Relaxed point defects in Tl2Te5O13 (P-1)

Each is one defect in a periodic cell, named by the atoms that it adds and removes. Nearby atoms may have rearranged, and its site needn't be the most stable one. Unless it was free, the lattice is the bulk crystal's, which may come from another functional.

One O vacancy (O77Te30Tl12, charge +2), loosely relaxed in r2SCAN+rVV10:
119
Lattice="-9.1845 -8.5173 -0.2194 7.5401 0.4189 10.4964 -11.3229 8.1856 0.0465" pbc="T T T"
Te -9.638 -3.491 0.064
O -16.925 1.342 0.149
O -10.269 1.513 0.17
O -3.246 1.595 0.228
Te -14.131 4.835 0.199
Te -7.195 4.897 0.266
O -8.087 -5.633 0.455
O -12.686 2.833 0.554
O -5.707 2.932 0.63
O -12.42 -4.226 0.946
O -10.328 4.236 1.041
O -5.76 -4.16 1.117
Te -10.592 6.131 1.225
Te -12.982 -1.853 1.269
Te -6.237 -1.765 1.251
O -6.433 0.057 1.663
O -13.219 -0.058 1.754
Te -16.24 0.508 1.923
Te -9.514 0.779 2.016
O -8.333 2.26 2.034
Te -2.645 0.792 2.052
O -15.206 2.09 2.14
O -1.328 2.142 2.136
O -14.534 -2.547 2.176
O -7.812 -2.342 2.185
O -0.785 -2.102 2.302
Tl -8.319 -6.065 2.592
Tl -12.958 1.958 2.62
Tl -6.106 2.01 2.623
O -9.324 6.013 2.608
O -11.79 -2.321 2.671
O -5.012 -2.154 2.66
O -6.452 -7.096 2.788
O -10.781 1.808 2.945
O -3.895 1.898 2.923
Tl -11.651 -4.567 3.078
O -9.412 -4.226 3.174
O -2.415 -4.139 3.189
Tl -4.714 -4.291 3.253
Tl -9.185 3.905 3.399
O -6.91 4.064 3.39
O -15.625 -0.05 3.817
O -8.809 0.176 3.853
O -2.043 0.183 3.944
O -6.901 -4.31 4.016
Te -8.302 -2.969 4.064
Te -1.417 -2.862 4.165
O -11.233 4.153 4.283
Te -5.94 5.429 4.256
O -4.416 4.221 4.434
Te -11.613 -1.015 4.838
Te -4.808 -0.9 4.843
O -13.304 1.387 4.76
O -6.411 1.44 4.765
O 0.351 1.547 4.781
Te 2 -0.84 4.93
O -4.55 -5.623 5.04
O -10.758 -2.677 5.142
O -4.003 -2.623 5.093
O -8.936 2.683 5.24
O -2.206 2.777 5.201
O -8.484 5.649 5.243
Te -15.02 0.883 5.376
O -13.336 -1.487 5.455
O -6.513 -1.382 5.509
Te -8.11 0.985 5.457
Te -1.351 1.1 5.484
O 0.297 -1.302 5.612
O -8.535 -4.15 5.948
O -1.679 -4.016 6.003
Te -7.051 -5.36 6.146
Te -11.51 2.945 6.23
O -6.139 4.308 6.203
Te -4.609 3.146 6.258
O -10.997 -0.13 6.438
O -4.119 -0.034 6.404
O 2.689 0.085 6.439
O -6.024 -3.994 6.927
Tl -3.726 -3.814 7.002
O -10.488 4.259 7.112
Tl -8.199 4.448 7.146
O -3.61 4.458 7.155
Tl -1.319 4.651 7.249
O -9.032 -1.733 7.393
O -2.202 -1.64 7.381
O -3.555 -6.006 7.523
O -6.678 6.697 7.493
O -7.832 2.263 7.603
Tl -6.86 -1.924 7.678
O -1.194 2.43 7.697
Tl -0.05 -1.862 7.761
Tl -4.525 6.523 7.83
O -0.771 -5.808 8.01
O -4.675 -2.105 8.202
O 1.596 2.624 8.217
O 2.158 -1.978 8.257
Te -10.331 -0.705 8.298
Te -3.507 -0.617 8.281
Te 3.326 -0.497 8.349
O -5.091 2.556 8.347
O -6.356 0.081 8.51
O 0.274 0.192 8.542
O -2.352 6.353 8.479
O -13.431 -0.043 8.578
Te -2.35 -6.415 8.938
O -2.831 -4.085 9.147
Te -6.726 1.826 9.087
Te 0.006 1.957 9.097
O -7.316 4.211 9.315
O -0.435 4.314 9.365
O -7.194 -2.773 9.715
O -0.403 -2.748 9.774
O -4.879 5.638 9.916
Te -3.577 3.501 10.035
Te -5.69 -4.817 10.061
O -9.722 -1.537 10.125
O -2.854 -1.381 10.128
Te 1.124 -4.747 10.164
O 3.958 -1.246 10.168

One Tl vacancy (O78Te30Tl11, charge -3), loosely relaxed in r2SCAN+rVV10:
119
Lattice="-9.1845 -8.5173 -0.2194 7.5401 0.4189 10.4964 -11.3229 8.1856 0.0465" pbc="T T T"
Te -9.578 -3.506 0.084
O -17.069 1.378 0.193
O -10.182 1.493 0.215
O -3.351 1.545 0.239
Te -7.233 4.892 0.222
Te -14.151 4.747 0.253
O -8.083 -5.38 0.472
O -12.625 2.78 0.577
O -5.766 2.947 0.625
O -12.506 -4.271 0.952
O -5.579 -4.008 0.966
O -10.197 4.203 1.138
Te -12.925 -1.895 1.217
Te -6.16 -1.682 1.255
Te -10.726 6.533 1.337
O -6.831 0.123 1.454
O -12.951 -0.112 1.749
O 0.263 0.133 1.774
O -15.097 1.995 1.873
Te -16.31 0.596 1.957
Te -9.596 0.737 2.017
Te -2.665 0.766 2.074
O -8.411 2.222 2.147
O -14.513 -2.477 2.158
O -7.662 -2.426 2.206
O -1.488 2.255 2.158
O -12.282 5.873 2.219
Tl -8.417 -6.376 2.423
O -11.721 -2.385 2.605
O -4.898 -1.578 2.599
Tl -6.184 1.904 2.566
Tl -13.075 1.936 2.681
O -9.517 6.133 2.766
O -6.388 -6.858 2.925
O -4.005 1.769 2.948
O -10.88 1.738 2.97
Tl -11.585 -4.547 3.113
O -9.283 -4.339 3.166
O -2.493 -4.242 3.266
Tl -9.276 3.946 3.321
O -6.94 4.081 3.303
O -15.565 0.031 3.83
O -8.876 0.126 3.91
O -2.062 0.214 3.961
Te -8.246 -3.026 4.054
Te -1.533 -2.917 4.076
O -6.731 -4.199 4.167
Te -5.929 5.393 4.19
O -11.272 4.136 4.337
O -4.418 4.22 4.365
Te -11.654 -1.052 4.832
O -6.478 1.468 4.752
O 0.366 1.525 4.779
Te -4.751 -0.862 4.891
Te 2.021 -0.815 4.907
O -13.354 1.429 4.903
O -10.819 -2.73 5.106
O -3.849 -2.471 5.219
O -8.979 2.698 5.209
O -2.141 2.792 5.23
O -8.509 5.649 5.216
O -4.645 -5.666 5.277
Te -8.17 0.992 5.448
O -13.346 -1.53 5.511
O -6.479 -1.365 5.514
Te -15.07 0.865 5.49
Te -1.308 1.096 5.509
O 0.322 -1.245 5.604
Te -6.856 -5.285 5.868
O -8.473 -4.114 5.946
O -1.683 -3.969 6.092
O -6.176 4.246 6.146
Te -11.532 2.975 6.195
Te -4.668 3.065 6.277
O -10.976 -0.146 6.376
O 2.765 0.042 6.449
O -4.209 0.05 6.539
O -5.974 -3.971 6.911
Tl -3.745 -3.881 6.968
O -10.501 4.28 7.095
Tl -8.211 4.438 7.116
O -3.633 4.364 7.16
Tl -1.295 4.547 7.166
O -9.011 -1.708 7.329
O -2.156 -1.432 7.424
O -6.669 6.625 7.493
O -3.535 -6.065 7.635
Tl -6.842 -1.944 7.647
O -1.023 2.357 7.624
Tl -0.04 -1.842 7.727
O -8.019 2.253 7.676
Tl -4.524 6.43 7.887
O -12.064 2.332 8.064
O -5.244 2.475 8.147
O -4.652 -2.103 8.232
O 2.181 -2.022 8.249
Te -10.325 -0.737 8.258
O 1.753 2.615 8.284
Te -3.538 -0.576 8.353
Te 3.346 -0.539 8.354
O -2.311 6.299 8.375
O 0.529 0.162 8.497
O -13.379 -0.082 8.591
O -6.59 0.041 8.625
Te -2.274 -6.452 8.991
Te -6.804 1.852 9.088
Te 0.191 1.926 9.064
O -2.758 -4.085 9.151
O -7.307 4.164 9.299
O -0.463 4.308 9.334
O -7.216 -2.821 9.674
O -0.387 -2.648 9.756
O -4.919 5.537 9.894
Te -5.74 -4.852 10.038
O -9.661 -1.503 10.05
Te 1.172 -4.624 10.154
O -2.857 -1.397 10.163
O 4.004 -1.315 10.162
Te -3.44 3.607 10.251

One Tl vacancy (O78Te30Tl11, charge -2, atomic moments summing to 0.9 μB), loosely relaxed in r2SCAN+rVV10:
119
Lattice="-9.1845 -8.5173 -0.2194 7.5401 0.4189 10.4964 -11.3229 8.1856 0.0465" pbc="T T T"
Te -9.581 -3.468 0.107
O -17.096 1.471 0.205
O -10.202 1.477 0.206
O -3.335 1.554 0.227
Te -7.251 4.892 0.217
Te -14.121 4.748 0.258
O -8.105 -5.323 0.486
O -12.621 2.809 0.574
O -5.778 2.921 0.607
O -12.527 -4.272 0.957
O -5.648 -3.91 0.996
O -10.164 4.191 1.134
Te -12.955 -1.89 1.227
Te -6.177 -1.811 1.33
O -6.742 0.021 1.27
Te -10.688 6.542 1.341
O -12.972 -0.11 1.78
O 0.298 0.152 1.753
O -15.108 2.021 1.859
Te -16.338 0.642 1.989
Te -9.627 0.711 2
O -14.544 -2.478 2.148
Te -2.655 0.754 2.055
O -8.37 2.14 2.108
O -7.707 -2.4 2.234
O -1.499 2.26 2.155
O -12.237 5.882 2.241
Tl -8.446 -6.373 2.443
Tl -6.172 1.872 2.514
O -11.746 -2.389 2.612
O -4.905 -1.62 2.637
Tl -13.077 1.932 2.676
O -9.472 6.137 2.753
O -6.379 -6.716 2.935
O -4.027 1.708 2.932
O -10.866 1.762 2.95
Tl -11.605 -4.55 3.111
O -9.305 -4.345 3.201
O -2.449 -4.243 3.255
Tl -9.264 3.922 3.3
O -6.955 4.056 3.284
O -15.596 0.061 3.831
O -8.904 0.095 3.89
O -2.061 0.212 3.94
Te -8.302 -3.051 4.148
Te -1.499 -2.908 4.078
O -6.739 -4.175 4.186
Te -5.959 5.374 4.183
O -11.235 4.158 4.36
O -4.441 4.2 4.351
O -6.48 1.404 4.668
Te -11.651 -1.053 4.827
O 0.35 1.528 4.793
Te -4.767 -0.902 4.903
Te 2.034 -0.825 4.91
O -13.366 1.431 4.908
O -10.804 -2.73 5.105
O -3.858 -2.501 5.225
O -8.963 2.681 5.181
O -2.17 2.782 5.224
O -8.491 5.644 5.218
O -4.648 -5.658 5.297
Te -8.167 0.971 5.411
O -13.344 -1.532 5.503
O -6.49 -1.389 5.536
Te -15.067 0.866 5.497
Te -1.328 1.09 5.506
O 0.332 -1.27 5.591
Te -6.809 -5.295 5.861
O -8.479 -4.109 5.947
O -1.666 -3.975 6.101
O -6.19 4.233 6.129
Te -11.517 2.979 6.206
Te -4.671 3.064 6.276
O -10.98 -0.143 6.37
O -4.205 0.036 6.506
O 2.773 0.026 6.459
O -5.968 -3.973 6.919
Tl -3.732 -3.875 6.975
O -10.488 4.276 7.115
Tl -8.201 4.437 7.128
O -3.644 4.376 7.145
Tl -1.319 4.539 7.178
O -9.01 -1.7 7.319
O -2.16 -1.457 7.434
O -6.67 6.62 7.526
O -3.489 -6.054 7.626
O -1.024 2.348 7.601
Tl -6.849 -1.953 7.667
Tl -0.039 -1.839 7.722
O -8.019 2.249 7.676
Tl -4.521 6.457 7.88
O -12.023 2.339 8.094
O -4.65 -2.107 8.242
O -5.245 2.498 8.156
O 2.17 -2.036 8.269
Te -10.324 -0.73 8.251
O 1.756 2.638 8.285
Te -3.54 -0.581 8.354
Te 3.33 -0.547 8.374
O 0.575 0.167 8.437
O -2.311 6.302 8.372
O -13.349 -0.073 8.608
O -6.542 0.046 8.604
Te -2.247 -6.444 9.004
Te 0.2 1.916 9.034
Te -6.8 1.846 9.083
O -2.704 -4.052 9.156
O -7.33 4.159 9.337
O -0.476 4.308 9.326
O -7.222 -2.832 9.682
O -0.368 -2.549 9.825
O -4.911 5.568 9.892
Te -5.746 -4.853 10.035
O -9.659 -1.496 10.046
Te 1.117 -4.579 10.141
O -2.867 -1.362 10.159
O 3.948 -1.328 10.201
Te -3.427 3.604 10.247

One Te vacancy (O78Te29Tl12, charge -4), loosely relaxed in r2SCAN+rVV10:
119
Lattice="-9.1845 -8.5173 -0.2194 7.5401 0.4189 10.4964 -11.3229 8.1856 0.0465" pbc="T T T"
Te -9.707 -3.469 0.078
O -17.018 1.318 0.164
O -10.096 1.45 0.225
Te -13.984 4.836 0.244
Te -7.193 4.935 0.231
O -3.386 1.533 0.319
O -8.146 -5.552 0.532
O -12.538 2.769 0.566
O -5.751 2.976 0.676
O -12.48 -4.238 0.98
O -5.772 -4.176 1.104
Te -12.999 -1.877 1.159
Te -6.104 -1.804 1.216
O -10.135 4.16 1.162
Te -10.815 6.568 1.316
O -6.352 0.045 1.521
O -13.272 -0.077 1.616
O -1.151 -2.225 1.848
O 0.189 0.171 1.766
Te -16.331 0.565 1.99
Te -9.478 0.653 2.015
O -15.175 2.052 2.05
O -14.574 -2.501 2.072
O -7.678 -2.332 2.219
Te -2.684 0.756 2.187
O -8.319 2.135 2.169
O -1.543 2.276 2.217
Tl -8.503 -6.419 2.516
O -4.826 -2.131 2.54
O -11.8 -2.273 2.585
Tl -12.96 1.893 2.588
Tl -6.124 1.91 2.68
O -6.345 -6.694 2.866
O -9.712 6.155 2.852
O -10.821 1.554 2.951
O -9.294 -4.297 3.141
O -3.991 1.788 3.069
Tl -11.587 -4.489 3.161
Tl -4.721 -4.287 3.238
O -2.444 -4.295 3.219
Tl -9.246 3.986 3.332
O -6.966 4.077 3.322
O -15.657 -0.042 3.839
O -8.819 -0.028 3.881
Te -8.281 -2.956 4.014
O -1.974 0.228 3.991
O -6.771 -4.136 4.214
Te -5.931 5.394 4.199
O -11.302 4.024 4.276
O -4.427 4.235 4.275
Te -1.824 -2.938 4.417
O -13.303 1.282 4.72
Te -11.676 -1.051 4.802
O -6.559 1.523 4.825
Te 1.996 -0.786 4.929
O 0.358 1.609 4.857
O -3.698 -2.904 4.997
O -4.562 -5.685 5.061
O -10.865 -2.752 5.064
O -9.219 2.8 5.235
O -8.445 5.734 5.218
O -2.138 2.817 5.292
Te -15 0.864 5.425
O -13.38 -1.553 5.451
O -6.96 -1.127 5.527
Te -7.968 0.509 5.508
Te -1.369 1.092 5.582
O 0.341 -1.274 5.658
Te -11.072 2.998 5.925
O -8.521 -4.12 6.013
Te -7.019 -5.31 6.103
O -1.547 -3.903 6.092
O -6.137 4.31 6.119
Te -4.677 2.971 6.273
O -11.027 -0.209 6.376
O 2.702 0.088 6.509
O -3.62 0.678 6.545
O -5.98 -3.989 6.96
Tl -3.66 -3.784 7.014
O -10.37 4.335 7.086
O -3.632 4.299 7.141
Tl -8.129 4.491 7.154
Tl -1.363 4.547 7.189
O -3.34 -6.021 7.434
O -9.084 -1.74 7.377
O -2.13 -1.416 7.392
O -6.681 6.674 7.47
Tl -6.857 -1.912 7.589
O -8.081 2.308 7.736
Tl -0.03 -1.863 7.77
O -4.644 -1.846 7.814
O -1.147 2.358 7.79
Tl -4.53 6.393 7.803
Te -3.504 -0.342 8.134
O -5.283 2.541 8.136
O 1.651 2.611 8.222
Te -10.403 -0.754 8.279
O 2.187 -1.961 8.355
Te 3.366 -0.496 8.373
O -11.891 2.295 8.356
O -2.349 6.241 8.415
O -13.291 -0.115 8.459
O -6.574 0.124 8.509
O 0.386 0.166 8.671
Te -2.205 -6.493 8.931
Te -6.841 1.896 9.084
O -2.95 -4.044 9.158
Te 0.103 1.947 9.159
O -7.254 4.244 9.328
O -0.438 4.32 9.364
O -7.198 -2.785 9.631
O -0.47 -2.749 9.748
O -4.807 5.477 9.786
Te -5.71 -4.869 10.109
O -9.653 -1.48 10.066
Te 1.027 -4.767 10.16
O -2.921 -1.384 10.23
O 4.147 -1.236 10.156
Te -3.331 3.577 10.251

One Te vacancy (O78Te29Tl12, charge -3, atomic moments summing to 0.8 μB), loosely relaxed in r2SCAN+rVV10:
119
Lattice="-9.1845 -8.5173 -0.2194 7.5401 0.4189 10.4964 -11.3229 8.1856 0.0465" pbc="T T T"
Te -9.694 -3.469 0.034
O -17.157 1.293 0.224
O -10.113 1.437 0.206
Te -13.979 4.796 0.234
Te -7.202 4.892 0.156
O -3.366 1.488 0.392
O -12.555 2.747 0.547
O -8.22 -5.453 0.583
O -5.754 2.916 0.65
O -12.484 -4.254 0.964
O -5.784 -4.172 1.114
Te -13.049 -1.877 1.134
O -10.145 4.164 1.142
Te -6.094 -1.805 1.207
Te -10.826 6.574 1.342
O -6.371 0.045 1.503
O -13.338 -0.079 1.566
O -1.157 -2.246 1.857
O 0.16 0.164 1.856
O -14.602 -2.521 2.045
Te -16.416 0.573 2.01
Te -9.505 0.656 1.998
O -15.237 2.041 2.054
O -7.677 -2.335 2.207
O -8.345 2.14 2.156
Te -2.718 0.758 2.275
O -1.564 2.271 2.299
O -11.807 -2.244 2.53
O -4.819 -2.113 2.532
Tl -8.548 -6.426 2.594
Tl -12.998 1.87 2.561
Tl -6.158 1.894 2.677
O -6.404 -6.678 2.935
O -10.856 1.532 2.938
O -9.726 6.132 2.869
O -4.024 1.822 3.109
Tl -11.593 -4.431 3.154
O -9.296 -4.296 3.158
Tl -4.716 -4.275 3.231
O -2.438 -4.317 3.206
Tl -9.262 3.971 3.329
O -6.978 4.079 3.316
O -15.695 -0.043 3.846
O -8.821 -0.036 3.857
Te -8.272 -2.936 4.001
O -2.042 0.236 4.119
O -6.768 -4.116 4.222
Te -5.974 5.415 4.19
O -11.324 4.018 4.285
O -4.431 4.29 4.295
Te -1.809 -2.941 4.386
O -13.321 1.27 4.697
Te -11.696 -1.011 4.802
O -6.585 1.537 4.823
Te 1.983 -0.8 4.944
O -3.693 -2.916 4.97
O -10.878 -2.718 5.04
O 0.273 1.614 5.016
O -4.535 -5.674 5.097
O -9.259 2.774 5.228
O -8.45 5.721 5.223
O -2.176 2.903 5.324
Te -15.008 0.836 5.42
O -13.393 -1.515 5.466
O -6.944 -1.121 5.51
Te -7.991 0.506 5.49
O 0.334 -1.305 5.672
Te -1.519 1.158 5.703
Te -11.104 2.99 5.935
O -8.525 -4.1 6.027
Te -7.048 -5.313 6.094
O -1.541 -3.854 6.117
O -6.155 4.347 6.108
Te -4.675 3.043 6.233
O -11.042 -0.178 6.376
O 2.704 0.078 6.511
O -3.359 0.873 6.566
Tl -3.701 -3.929 6.924
O -5.989 -3.998 6.967
O -10.368 4.288 7.113
O -3.635 4.345 7.135
Tl -8.136 4.446 7.148
Tl -1.368 4.576 7.152
O -9.053 -1.687 7.361
O -1.936 -1.073 7.373
O -3.31 -6.076 7.473
O -6.642 6.712 7.455
Tl -6.801 -1.903 7.566
O -4.509 -1.852 7.682
O -8.033 2.244 7.705
O -1.085 2.243 7.679
Tl 0.033 -1.911 7.761
Tl -4.516 6.432 7.833
O -5.249 2.542 8.113
Te -3.456 -0.373 8.226
O 1.669 2.604 8.216
O 2.24 -2.008 8.331
Te -10.382 -0.732 8.274
Te 3.378 -0.508 8.373
O -11.879 2.29 8.426
O -2.329 6.26 8.399
O -6.418 0.095 8.495
O -13.263 -0.127 8.576
O 0.555 0.117 8.701
Te -2.193 -6.5 9.001
O -2.913 -4.044 9.128
Te -6.785 1.873 9.058
Te 0.14 1.879 9.12
O -7.224 4.195 9.302
O -0.46 4.279 9.277
O -7.192 -2.839 9.575
O -0.455 -2.735 9.738
O -4.79 5.446 9.793
O -9.632 -1.504 10.043
O -2.888 -1.365 10.032
Te -5.701 -4.93 10.124
O 4.159 -1.276 10.145
Te 0.97 -4.768 10.189
Te -3.347 3.579 10.239

One interstitial O atom (O79Te30Tl12, charge -2), loosely relaxed in r2SCAN+rVV10:
121
Lattice="-9.1845 -8.5173 -0.2194 7.5401 0.4189 10.4964 -11.3229 8.1856 0.0465" pbc="T T T"
O -16.929 1.449 0.026
Te -9.59 -3.516 0.09
O -10.065 1.509 0.19
O -3.256 1.575 0.241
Te -13.992 4.81 0.203
Te -7.218 4.9 0.204
O -8.1 -5.481 0.416
O -12.481 2.878 0.604
O -5.733 2.882 0.589
O -5.662 -4.054 0.929
O -12.515 -4.243 0.959
O -9.933 4.217 1.095
Te -12.911 -1.895 1.198
Te -6.121 -1.748 1.282
Te -10.579 6.823 1.479
O -12.805 -0.08 1.63
O -18.477 -0.196 1.653
O -0.442 0.111 1.715
Te -16.466 0.608 1.824
O -6.337 0.013 1.878
O -15.099 2.055 1.939
Te -9.504 0.722 2.01
Te -2.667 0.775 2.102
O -8.264 2.149 2.127
O -14.496 -2.365 2.197
O -7.705 -2.411 2.157
O -1.507 2.293 2.208
O -12.22 5.742 2.216
Tl -8.444 -6.583 2.342
O -11.694 -2.379 2.582
Tl -12.983 1.908 2.576
O -6.217 -6.311 2.722
O -4.919 -2.245 2.667
Tl -6.068 2.072 2.66
O -10.774 1.783 2.901
O -3.937 1.902 3.018
Tl -11.59 -4.543 3.139
Tl -4.786 -4.465 3.104
O -9.731 6.086 3.073
O -9.248 -4.374 3.151
O -2.516 -4.234 3.261
Tl -9.308 3.889 3.294
O -6.966 4.162 3.287
O -15.806 0.006 3.851
O -8.868 0.121 3.912
Te -8.302 -3.012 4.008
Te -1.438 -2.866 3.975
O -2.077 0.208 4.014
Te -5.939 5.453 4.212
O -6.73 -4.089 4.254
O -11.336 4.052 4.312
O -4.445 4.258 4.346
O -13.338 1.287 4.706
Te -11.656 -1.044 4.799
O -6.465 1.493 4.812
O 0.384 1.534 4.759
Te -4.804 -0.899 4.893
Te 2.047 -0.819 4.923
O -4.503 -5.598 5.094
O -10.835 -2.732 5.085
O -3.999 -2.573 5.191
O -8.979 2.709 5.185
O -2.111 2.81 5.274
O -8.447 5.69 5.295
Te -15.061 0.856 5.375
O -13.361 -1.522 5.46
O -6.531 -1.317 5.548
Te -8.174 1.009 5.457
Te -1.296 1.103 5.508
O 0.322 -1.26 5.578
O -8.54 -4.145 5.961
Te -7.009 -5.304 6.065
O -1.71 -4.004 6.126
O -6.186 4.269 6.143
Te -11.565 2.989 6.235
Te -4.69 3.076 6.265
O -11.006 -0.145 6.356
O -4.165 0.011 6.462
O 2.643 0.059 6.558
O -6.018 -4.006 7.003
Tl -3.733 -3.85 7.01
O -10.496 4.302 7.074
O -3.667 4.393 7.152
Tl -8.199 4.477 7.154
Tl -1.381 4.542 7.157
O -9.009 -1.689 7.269
O -2.174 -1.542 7.398
O -6.665 6.716 7.485
O -3.549 -6.042 7.585
Tl -6.863 -1.916 7.678
Tl -0.02 -1.823 7.705
O -8.025 2.299 7.7
O -1.178 2.36 7.735
Tl -4.514 6.467 7.846
O -0.743 -5.795 8.077
O -5.224 2.45 8.109
O 1.616 2.548 8.149
O -4.666 -2.08 8.224
Te -10.315 -0.732 8.223
O 2.178 -1.996 8.343
Te -3.495 -0.598 8.326
Te 3.347 -0.502 8.383
O -2.296 6.3 8.366
O -13.329 -0.044 8.482
O -6.613 0.072 8.631
O 0.261 0.14 8.7
Te -2.317 -6.457 8.965
Te -6.786 1.885 9.083
Te 0.07 1.958 9.117
O -2.83 -4.095 9.194
O -7.181 4.228 9.263
O -0.404 4.315 9.286
O -7.18 -2.846 9.678
O -0.395 -2.717 9.73
O -4.788 5.615 9.868
Te 1.084 -4.636 10.047
O -9.592 -1.499 9.998
Te -5.7 -4.845 10.054
O -2.847 -1.401 10.14
O 4.082 -1.272 10.18
Te -3.281 3.659 10.264

One interstitial O atom (O79Te30Tl12, charge -1, atomic moments summing to 0.8 μB), loosely relaxed in r2SCAN+rVV10:
121
Lattice="-9.1845 -8.5173 -0.2194 7.5401 0.4189 10.4964 -11.3229 8.1856 0.0465" pbc="T T T"
Te -9.605 -3.547 0.077
O -16.889 1.453 0.057
O -10.083 1.51 0.197
Te -14.006 4.82 0.189
Te -7.221 4.893 0.207
O -3.27 1.572 0.258
O -8.091 -5.529 0.423
O -12.504 2.877 0.588
O -5.745 2.879 0.595
O -5.654 -4.052 0.93
O -12.529 -4.241 0.97
O -9.983 4.223 1.112
Te -12.93 -1.893 1.188
Te -6.146 -1.732 1.264
Te -10.574 6.738 1.492
O -12.869 -0.071 1.609
O -18.363 -0.199 1.663
O -6.383 0.029 1.84
O -0.285 0.117 1.829
Te -16.536 0.683 1.885
O -10.681 -6.202 1.979
Te -9.496 0.716 2.01
O -15.121 2.029 1.986
Te -2.638 0.792 2.095
O -8.272 2.157 2.12
O -14.519 -2.357 2.182
O -7.711 -2.412 2.161
O -12.19 5.752 2.223
Tl -8.452 -6.517 2.408
O -11.711 -2.358 2.575
O -4.923 -2.2 2.643
Tl -12.957 1.909 2.555
Tl -6.074 2.067 2.658
O -6.256 -6.226 2.764
O -10.769 1.764 2.916
O -3.938 1.852 3.01
O -9.664 6.062 3.046
Tl -11.584 -4.515 3.15
Tl -4.786 -4.391 3.129
O -9.249 -4.356 3.168
O -2.505 -4.231 3.232
Tl -9.291 3.868 3.305
O -6.967 4.149 3.291
O -15.861 0.014 3.787
O -8.851 0.122 3.907
Te -8.301 -2.984 4.02
Te -1.442 -2.878 4.001
O -2.066 0.217 4.008
Te -5.942 5.444 4.206
O -6.734 -4.057 4.269
O -11.325 4.057 4.31
O -4.45 4.245 4.326
O -13.358 1.281 4.675
Te -11.66 -1.042 4.799
O -6.463 1.494 4.808
O 0.38 1.543 4.803
Te -4.802 -0.894 4.89
Te 2.029 -0.825 4.94
O -4.502 -5.583 5.063
O -10.846 -2.736 5.075
O -4.002 -2.582 5.164
O -8.984 2.699 5.199
Te -15.076 0.878 5.334
O -2.119 2.812 5.271
O -8.448 5.692 5.305
O -13.371 -1.511 5.456
Te -8.166 1 5.463
Te -1.314 1.103 5.521
O -6.524 -1.316 5.551
O 0.305 -1.281 5.576
O -8.541 -4.126 5.977
Te -7.025 -5.297 6.082
O -1.718 -4.019 6.084
O -6.179 4.278 6.143
Te -11.553 2.983 6.228
Te -4.69 3.073 6.266
O -10.998 -0.147 6.354
O -4.146 0 6.46
O 2.632 0.072 6.552
O -6.008 -4.01 7.012
Tl -3.732 -3.849 7.004
O -10.501 4.296 7.078
O -3.665 4.392 7.145
Tl -8.199 4.468 7.148
Tl -1.382 4.545 7.16
O -9.005 -1.689 7.271
O -2.172 -1.575 7.394
O -3.51 -6.082 7.512
O -6.66 6.753 7.483
Tl -6.865 -1.917 7.683
Tl -0.019 -1.824 7.714
O -8.016 2.29 7.698
O -1.178 2.355 7.728
Tl -4.516 6.454 7.838
O -0.735 -5.785 8.075
O -5.214 2.45 8.111
O -4.663 -2.086 8.221
Te -10.318 -0.738 8.224
O 1.609 2.559 8.159
O 2.176 -2.001 8.334
Te -3.485 -0.611 8.322
Te 3.334 -0.497 8.384
O -2.294 6.291 8.365
O -13.274 -0.06 8.46
O -6.588 0.066 8.638
O 0.272 0.136 8.701
Te -2.305 -6.484 8.932
Te -6.775 1.879 9.082
Te 0.06 1.955 9.118
O -2.842 -4.122 9.174
O -7.18 4.236 9.249
O -0.428 4.303 9.301
O -7.18 -2.87 9.674
O -0.391 -2.772 9.729
O -4.792 5.635 9.878
O -9.585 -1.504 10.002
Te -5.711 -4.845 10.064
Te 1.077 -4.641 10.062
O -2.823 -1.422 10.134
O 4.064 -1.262 10.179
Te -3.294 3.653 10.26
